Relaxed point defects in Hf2NIn2 (R-3m)

Each is one defect in a periodic cell, named by the atoms that it adds and removes. Nearby atoms may have rearranged, and its site needn't be the most stable one. Unless it was free, the lattice is the bulk crystal's, which may come from another functional.

One interstitial He atom (HeHf28In28N14), relaxed in r2SCAN with the lattice free:
71
Lattice="-8.1062 -2.8081 0 6.4849 -5.6161 0 -19.4548 3.7441 20.5892" pbc="T T T"
Hf -3.24 -5.615 0.02
Hf 0 -5.616 0.014
Hf 3.243 -5.617 0.014
Hf -8.107 -2.809 0.014
Hf -4.866 -2.807 0.02
Hf -1.621 -2.807 0.014
Hf 1.621 -2.81 0.02
N -1.62 -6.554 1.294
N 1.622 -6.55 1.294
N -6.488 -3.743 1.298
N -3.24 -3.741 1.298
N -0.003 -3.744 1.294
N 3.243 -3.748 1.298
N -1.621 -0.936 1.293
Hf -3.242 -7.488 2.582
Hf -4.864 -4.68 2.575
Hf -1.621 -4.68 2.581
Hf 1.621 -4.68 2.581
Hf -6.485 -1.872 2.581
Hf -3.243 -1.872 2.582
Hf 0 -1.872 2.582
In -6.484 -5.614 5.007
In -3.245 -5.616 5.007
In -11.35 -2.807 5.008
In -8.105 -2.807 5.008
In -4.863 -2.81 5.007
In -1.621 -2.81 5.008
In -6.485 0 5.006
In -9.742 -5.599 7.842
In -6.483 -5.613 7.838
In -11.326 -2.804 7.842
In -8.114 -2.83 7.842
In -4.862 -2.811 7.838
In -9.731 0 7.838
In -6.485 0 7.831
Hf -12.975 -3.737 10.284
Hf -9.727 -3.744 10.292
Hf -6.478 -3.732 10.307
Hf -17.826 -0.948 10.307
Hf -14.595 -0.944 10.284
Hf -11.363 -0.936 10.307
Hf -8.097 -0.935 10.284
In -11.739 -4.87 12.769
In -14.796 -4.695 12.77
In -12.855 -2.042 12.77
In -16.123 -1.687 12.77
In -9.696 -1.439 12.769
In -14.232 0.692 12.769
In -11.349 0.936 12.78
He -9.727 -3.744 13.382
In -14.596 -4.672 15.6
In -19.455 -1.872 15.621
In -16.203 -1.872 15.6
In -12.974 -1.88 15.6
In -9.736 -1.864 15.613
In -17.837 0.925 15.613
In -14.58 0.939 15.613
Hf -21.079 -2.816 18.037
Hf -17.825 -2.807 18.037
Hf -14.591 -2.808 18.026
Hf -22.692 0.003 18.042
Hf -19.46 0.007 18.037
Hf -16.213 -0.006 18.042
Hf -17.838 2.811 18.042
N -19.45 -3.742 19.326
N -24.318 -0.936 19.316
N -21.077 -0.941 19.326
N -17.838 -0.933 19.326
N -14.591 -0.934 19.328
N -22.699 1.871 19.328
N -19.453 1.871 19.328
